Relaxed structures from a DFT study of Al(CH3)3F adsorbed on Mo(111)

They can include metastable forms and reference structures, such as a clean host or a free molecule. Learned potentials proposed many of the starting structures, and made any amorphous part.

A slab (AlC3FH9Mo84), relaxed in rev-vdW-DF2 with the first 42 atoms held:
98
Lattice="11.7814 0 0 -5.8907 10.203 0 0 0 27.5" pbc="T T F"
Mo 9.257 0.486 6
Mo 1.683 1.943 6
Mo 5.891 3.401 6
Mo -1.683 4.859 6
Mo 2.525 6.316 6
Mo 6.732 7.774 6
Mo -0.841 9.231 6
Mo 6.732 0.972 6.909
Mo -0.841 2.429 6.909
Mo 3.366 3.887 6.909
Mo 7.574 5.344 6.909
Mo 0 6.802 6.909
Mo 4.208 8.26 6.909
Mo -3.366 9.717 6.909
Mo 0 0 7.818
Mo 4.208 1.458 7.818
Mo 8.415 2.915 7.818
Mo 0.842 4.373 7.818
Mo 5.049 5.83 7.818
Mo -2.525 7.288 7.818
Mo 1.683 8.745 7.818
Mo 9.257 0.486 8.727
Mo 1.683 1.943 8.727
Mo 5.891 3.401 8.727
Mo -1.683 4.859 8.727
Mo 2.525 6.316 8.727
Mo 6.732 7.774 8.727
Mo -0.841 9.231 8.727
Mo 6.732 0.972 9.636
Mo -0.841 2.429 9.636
Mo 3.366 3.887 9.636
Mo 7.574 5.344 9.636
Mo 0 6.802 9.636
Mo 4.208 8.26 9.636
Mo -3.366 9.717 9.636
Mo 0 0 10.545
Mo 4.208 1.458 10.545
Mo 8.415 2.915 10.545
Mo 0.842 4.373 10.545
Mo 5.049 5.83 10.545
Mo -2.525 7.288 10.545
Mo 1.683 8.745 10.545
Mo 9.256 0.485 11.468
Mo 1.68 1.941 11.464
Mo 5.895 3.401 11.464
Mo -1.69 4.859 11.464
Mo 2.524 6.319 11.468
Mo 6.739 7.779 11.465
Mo -0.838 9.225 11.465
Mo 6.726 0.965 12.4
Mo -0.842 2.427 12.397
Mo 3.364 3.881 12.396
Mo 7.569 5.343 12.396
Mo -0.003 6.795 12.401
Mo 4.207 8.252 12.401
Mo -3.362 9.714 12.4
Mo 4.204 1.452 13.249
Mo 8.413 2.911 13.293
Mo 0.833 4.372 13.255
Mo 5.048 5.833 13.255
Mo -2.527 7.29 13.295
Mo 1.677 8.746 13.298
Mo 5.884 10.197 13.295
Mo 1.682 1.94 14.25
Mo 5.879 3.393 14.248
Mo 9.248 0.483 14.293
Mo -1.67 4.857 14.28
Mo 2.517 6.309 14.261
Mo 6.713 7.757 14.28
Mo -0.857 9.255 14.288
Mo 6.692 0.983 15.03
Mo -0.829 2.434 15.022
Mo 3.361 3.876 14.99
Mo 7.555 5.338 15.017
Mo 0.004 6.784 15.027
Mo 4.202 8.227 15.03
Mo -3.361 9.738 15.027
Mo 8.418 2.909 15.732
Mo -2.535 7.287 15.735
Mo 1.668 8.751 15.737
Mo 5.874 10.183 15.734
Mo 4.192 1.456 15.836
Mo 0.793 4.356 15.808
Mo 5.076 5.834 15.806
H 1.514 3.071 17.386
H 5.276 4.37 17.395
H 1.72 4.917 17.748
H 3.93 5.664 17.694
F 3.971 2.056 17.872
C 4.662 4.945 18.139
C 1.626 3.881 18.157
H 0.761 3.843 18.834
H 5.337 5.489 18.816
Al 3.474 3.483 18.904
C 3.673 2.958 20.78
H 3.041 2.092 21.033
H 4.713 2.682 21.021
H 3.39 3.774 21.464

A slab (AlC3FH9Mo84), relaxed in rev-vdW-DF2 with the first 42 atoms held:
98
Lattice="11.7814 0 0 -5.8907 10.203 0 0 0 27.5" pbc="T T F"
Mo 9.257 0.486 6
Mo 1.683 1.943 6
Mo 5.891 3.401 6
Mo -1.683 4.859 6
Mo 2.525 6.316 6
Mo 6.732 7.774 6
Mo -0.841 9.231 6
Mo 6.732 0.972 6.909
Mo -0.841 2.429 6.909
Mo 3.366 3.887 6.909
Mo 7.574 5.344 6.909
Mo 0 6.802 6.909
Mo 4.208 8.26 6.909
Mo -3.366 9.717 6.909
Mo 0 0 7.818
Mo 4.208 1.458 7.818
Mo 8.415 2.915 7.818
Mo 0.842 4.373 7.818
Mo 5.049 5.83 7.818
Mo -2.525 7.288 7.818
Mo 1.683 8.745 7.818
Mo 9.257 0.486 8.727
Mo 1.683 1.943 8.727
Mo 5.891 3.401 8.727
Mo -1.683 4.859 8.727
Mo 2.525 6.316 8.727
Mo 6.732 7.774 8.727
Mo -0.841 9.231 8.727
Mo 6.732 0.972 9.636
Mo -0.841 2.429 9.636
Mo 3.366 3.887 9.636
Mo 7.574 5.344 9.636
Mo 0 6.802 9.636
Mo 4.208 8.26 9.636
Mo -3.366 9.717 9.636
Mo 0 0 10.545
Mo 4.208 1.458 10.545
Mo 8.415 2.915 10.545
Mo 0.842 4.373 10.545
Mo 5.049 5.83 10.545
Mo -2.525 7.288 10.545
Mo 1.683 8.745 10.545
Mo 9.264 0.48 11.457
Mo 1.679 1.944 11.47
Mo 5.884 3.406 11.456
Mo -1.674 4.87 11.463
Mo 2.526 6.312 11.471
Mo 6.73 7.775 11.476
Mo -0.842 9.23 11.465
Mo 6.733 0.968 12.333
Mo -0.848 2.425 12.397
Mo 3.363 3.873 12.4
Mo 7.571 5.334 12.398
Mo 0.006 6.805 12.4
Mo 4.198 8.251 12.404
Mo -3.364 9.718 12.404
Mo 8.398 2.901 13.214
Mo 4.226 1.456 13.261
Mo 0.841 4.372 13.299
Mo 5.039 5.825 13.301
Mo -2.533 7.289 13.292
Mo 1.675 8.767 13.259
Mo 5.883 10.197 13.297
Mo 9.236 0.484 14.247
Mo 5.886 3.384 14.246
Mo -1.712 4.826 14.245
Mo -0.844 9.235 14.238
Mo 1.702 1.937 14.27
Mo 2.507 6.34 14.275
Mo 6.721 7.763 14.292
Mo 6.737 0.981 15.016
Mo -0.874 2.428 15.019
Mo 3.37 3.853 15.031
Mo 7.575 5.293 15.018
Mo -0.006 6.816 15.017
Mo 4.154 8.263 15.036
Mo -3.35 9.73 15.027
Mo 0.839 4.373 15.732
Mo 5.033 5.821 15.735
Mo -2.543 7.272 15.723
Mo 5.885 10.188 15.729
Mo 4.208 1.433 15.881
Mo 8.431 2.905 15.869
Mo 1.651 8.752 15.883
Al 6.29 0.476 17.576
H 3.229 0.655 17.668
H 1.012 7.674 17.664
C 8.998 3.267 17.901
C 4.25 0.859 18.097
H -2.018 4.034 18.082
C 1.074 8.713 18.096
H 9.297 2.311 18.364
H 8.042 3.578 18.369
H 4.237 1.838 18.606
H 2.045 8.833 18.607
H 4.315 0.086 18.884
H 0.299 8.669 18.882
F 6.926 1.217 18.959

A slab (AlC3FH9Mo84), relaxed in rev-vdW-DF2 with the first 42 atoms held:
98
Lattice="11.7814 0 0 -5.8907 10.203 0 0 0 27.5" pbc="T T F"
Mo 9.257 0.486 6
Mo 1.683 1.943 6
Mo 5.891 3.401 6
Mo -1.683 4.859 6
Mo 2.525 6.316 6
Mo 6.732 7.774 6
Mo -0.841 9.231 6
Mo 6.732 0.972 6.909
Mo -0.841 2.429 6.909
Mo 3.366 3.887 6.909
Mo 7.574 5.344 6.909
Mo 0 6.802 6.909
Mo 4.208 8.26 6.909
Mo -3.366 9.717 6.909
Mo 0 0 7.818
Mo 4.208 1.458 7.818
Mo 8.415 2.915 7.818
Mo 0.842 4.373 7.818
Mo 5.049 5.83 7.818
Mo -2.525 7.288 7.818
Mo 1.683 8.745 7.818
Mo 9.257 0.486 8.727
Mo 1.683 1.943 8.727
Mo 5.891 3.401 8.727
Mo -1.683 4.859 8.727
Mo 2.525 6.316 8.727
Mo 6.732 7.774 8.727
Mo -0.841 9.231 8.727
Mo 6.732 0.972 9.636
Mo -0.841 2.429 9.636
Mo 3.366 3.887 9.636
Mo 7.574 5.344 9.636
Mo 0 6.802 9.636
Mo 4.208 8.26 9.636
Mo -3.366 9.717 9.636
Mo 0 0 10.545
Mo 4.208 1.458 10.545
Mo 8.415 2.915 10.545
Mo 0.842 4.373 10.545
Mo 5.049 5.83 10.545
Mo -2.525 7.288 10.545
Mo 1.683 8.745 10.545
Mo 9.261 0.49 11.467
Mo 1.686 1.941 11.467
Mo 5.893 3.397 11.466
Mo -1.689 4.861 11.466
Mo 2.522 6.316 11.46
Mo 6.735 7.775 11.466
Mo -0.845 9.23 11.466
Mo 6.731 0.963 12.399
Mo -0.841 2.428 12.396
Mo 3.363 3.884 12.395
Mo 7.566 5.341 12.401
Mo 0 6.797 12.399
Mo 4.204 8.252 12.396
Mo -3.368 9.71 12.404
Mo 11.771 0 13.29
Mo 4.208 1.458 13.29
Mo 8.41 2.917 13.298
Mo 0.831 4.369 13.256
Mo 5.046 5.827 13.253
Mo -2.525 7.28 13.296
Mo 1.675 8.748 13.256
Mo 2.517 6.311 14.229
Mo 9.231 0.474 14.274
Mo 1.664 1.946 14.271
Mo 5.885 3.43 14.282
Mo -1.666 4.847 14.28
Mo 6.719 7.747 14.276
Mo -0.831 9.23 14.282
Mo 6.729 0.958 15.027
Mo -0.839 2.433 15.028
Mo 3.361 3.895 15.007
Mo 7.546 5.347 15.033
Mo 0.013 6.796 15.027
Mo 4.2 8.239 15.005
Mo -3.374 9.711 15.014
Mo 4.2 1.458 15.729
Mo 8.411 2.913 15.738
Mo -2.524 7.279 15.734
Mo 5.88 10.192 15.729
Mo 0.823 4.339 15.817
Mo 5.017 5.83 15.836
Mo 1.67 8.763 15.813
H 2.253 4.337 17.433
H 3.003 8.239 17.444
H 0.765 5.462 17.735
H 1.211 7.704 17.704
F 4.332 5.952 17.859
C 1.582 4.844 18.185
C 2.182 7.998 18.177
H 1.147 4.082 18.846
H 2.026 8.859 18.84
Al 2.865 6.235 18.916
C 3.455 6.128 20.781
H 3.883 5.142 21.022
H 4.224 6.882 21.012
H 2.619 6.296 21.48

A slab (AlC3FH9Mo84), relaxed in rev-vdW-DF2 with the first 42 atoms held:
98
Lattice="11.7814 0 0 -5.8907 10.203 0 0 0 27.5" pbc="T T F"
Mo 9.257 0.486 6
Mo 1.683 1.943 6
Mo 5.891 3.401 6
Mo -1.683 4.859 6
Mo 2.525 6.316 6
Mo 6.732 7.774 6
Mo -0.841 9.231 6
Mo 6.732 0.972 6.909
Mo -0.841 2.429 6.909
Mo 3.366 3.887 6.909
Mo 7.574 5.344 6.909
Mo 0 6.802 6.909
Mo 4.208 8.26 6.909
Mo -3.366 9.717 6.909
Mo 0 0 7.818
Mo 4.208 1.458 7.818
Mo 8.415 2.915 7.818
Mo 0.842 4.373 7.818
Mo 5.049 5.83 7.818
Mo -2.525 7.288 7.818
Mo 1.683 8.745 7.818
Mo 9.257 0.486 8.727
Mo 1.683 1.943 8.727
Mo 5.891 3.401 8.727
Mo -1.683 4.859 8.727
Mo 2.525 6.316 8.727
Mo 6.732 7.774 8.727
Mo -0.841 9.231 8.727
Mo 6.732 0.972 9.636
Mo -0.841 2.429 9.636
Mo 3.366 3.887 9.636
Mo 7.574 5.344 9.636
Mo 0 6.802 9.636
Mo 4.208 8.26 9.636
Mo -3.366 9.717 9.636
Mo 0 0 10.545
Mo 4.208 1.458 10.545
Mo 8.415 2.915 10.545
Mo 0.842 4.373 10.545
Mo 5.049 5.83 10.545
Mo -2.525 7.288 10.545
Mo 1.683 8.745 10.545
Mo 9.254 0.489 11.469
Mo 1.683 1.94 11.466
Mo 5.891 3.404 11.472
Mo -1.679 4.852 11.464
Mo 2.527 6.314 11.462
Mo 6.728 7.773 11.468
Mo -0.845 9.238 11.463
Mo 3.372 3.89 12.346
Mo -0.001 6.795 12.329
Mo 6.726 0.963 12.406
Mo -0.843 2.429 12.393
Mo 7.576 5.347 12.398
Mo 4.197 8.261 12.397
Mo -3.36 9.704 12.393
Mo 4.197 1.472 13.309
Mo 8.403 2.912 13.302
Mo 0.86 4.376 13.302
Mo 5.043 5.825 13.306
Mo -2.515 7.281 13.255
Mo 1.661 8.734 13.274
Mo 5.884 10.193 13.299
Mo 1.667 1.945 14.202
Mo -1.697 4.858 14.248
Mo 2.528 6.323 14.245
Mo -0.846 9.229 14.239
Mo 9.229 0.465 14.27
Mo 5.869 3.399 14.277
Mo 6.751 7.759 14.271
Mo 6.708 0.935 15.043
Mo -0.834 2.438 15.016
Mo 7.599 5.366 15.041
Mo -0.017 6.767 14.98
Mo 4.164 8.268 15.033
Mo -3.357 9.7 15.027
Mo 3.345 3.888 15.07
Mo 8.408 2.906 15.736
Mo 5.089 5.887 15.749
Mo 5.878 10.195 15.733
Mo 4.131 1.453 15.781
Mo 0.832 4.359 15.8
Mo 1.641 8.75 15.847
Mo -2.486 7.275 15.883
C 2.833 3.297 17.183
H 3.033 2.228 17.511
H 1.753 3.343 17.522
Al -0.204 6.902 17.617
H -2.844 8.349 17.744
H 3.388 3.924 17.902
F 0.884 8.34 17.855
C -2.145 7.565 18.156
H -2.753 6.75 18.587
H -0.239 4.626 18.906
C 0.273 5.595 19.028
H -1.686 8.114 19
H 1.357 5.404 19.073
H -0.024 5.992 20.015

A slab (AlC3FH9Mo84), relaxed in rev-vdW-DF2 with the first 42 atoms held:
98
Lattice="11.7814 0 0 -5.8907 10.203 0 0 0 27.5" pbc="T T F"
Mo 9.257 0.486 6
Mo 1.683 1.943 6
Mo 5.891 3.401 6
Mo -1.683 4.859 6
Mo 2.525 6.316 6
Mo 6.732 7.774 6
Mo -0.841 9.231 6
Mo 6.732 0.972 6.909
Mo -0.841 2.429 6.909
Mo 3.366 3.887 6.909
Mo 7.574 5.344 6.909
Mo 0 6.802 6.909
Mo 4.208 8.26 6.909
Mo -3.366 9.717 6.909
Mo 0 0 7.818
Mo 4.208 1.458 7.818
Mo 8.415 2.915 7.818
Mo 0.842 4.373 7.818
Mo 5.049 5.83 7.818
Mo -2.525 7.288 7.818
Mo 1.683 8.745 7.818
Mo 9.257 0.486 8.727
Mo 1.683 1.943 8.727
Mo 5.891 3.401 8.727
Mo -1.683 4.859 8.727
Mo 2.525 6.316 8.727
Mo 6.732 7.774 8.727
Mo -0.841 9.231 8.727
Mo 6.732 0.972 9.636
Mo -0.841 2.429 9.636
Mo 3.366 3.887 9.636
Mo 7.574 5.344 9.636
Mo 0 6.802 9.636
Mo 4.208 8.26 9.636
Mo -3.366 9.717 9.636
Mo 0 0 10.545
Mo 4.208 1.458 10.545
Mo 8.415 2.915 10.545
Mo 0.842 4.373 10.545
Mo 5.049 5.83 10.545
Mo -2.525 7.288 10.545
Mo 1.683 8.745 10.545
Mo 9.252 0.487 11.466
Mo 1.685 1.942 11.463
Mo 5.89 3.401 11.464
Mo -1.687 4.857 11.47
Mo 2.525 6.32 11.467
Mo 6.735 7.774 11.468
Mo -0.842 9.228 11.471
Mo 6.735 0.96 12.34
Mo -0.847 2.427 12.399
Mo 3.361 3.877 12.39
Mo 7.575 5.339 12.392
Mo -0.005 6.797 12.396
Mo 4.207 8.254 12.392
Mo -3.365 9.717 12.407
Mo 11.775 0.004 13.26
Mo 4.227 1.449 13.29
Mo 8.409 2.892 13.305
Mo 0.834 4.369 13.258
Mo 5.035 5.831 13.292
Mo -2.534 7.295 13.296
Mo 1.673 8.755 13.303
Mo 1.691 1.931 14.213
Mo 5.889 3.386 14.198
Mo 9.27 0.468 14.262
Mo -1.677 4.862 14.273
Mo 2.481 6.296 14.269
Mo 6.705 7.79 14.267
Mo -0.842 9.267 14.275
Mo -0.861 2.437 15.041
Mo 3.374 3.871 15.022
Mo 7.561 5.327 15.012
Mo -0.018 6.8 15.023
Mo 4.2 8.257 15.024
Mo -3.372 9.726 15.037
Mo 6.726 0.981 15.07
Mo 5.024 5.819 15.731
Mo -2.545 7.296 15.734
Mo 1.699 8.671 15.748
Mo 8.382 2.939 15.782
Mo 0.808 4.357 15.848
Mo 11.761 0 15.858
Mo 4.272 1.508 15.863
Al 1.547 1.958 16.895
C 6.521 1.705 17.202
H 7.15 2.595 17.526
H 5.534 2.098 17.577
F 3.098 1.625 17.761
H 6.796 0.898 17.902
C 0.385 0.506 18.039
C 1.068 3.76 18.034
H 1.657 4.706 18.028
H -5.198 9.646 18.136
H 11.07 0.591 18.187
H 0.018 3.983 18.3
H 0.842 1.002 18.913
H 1.5 3.2 18.881
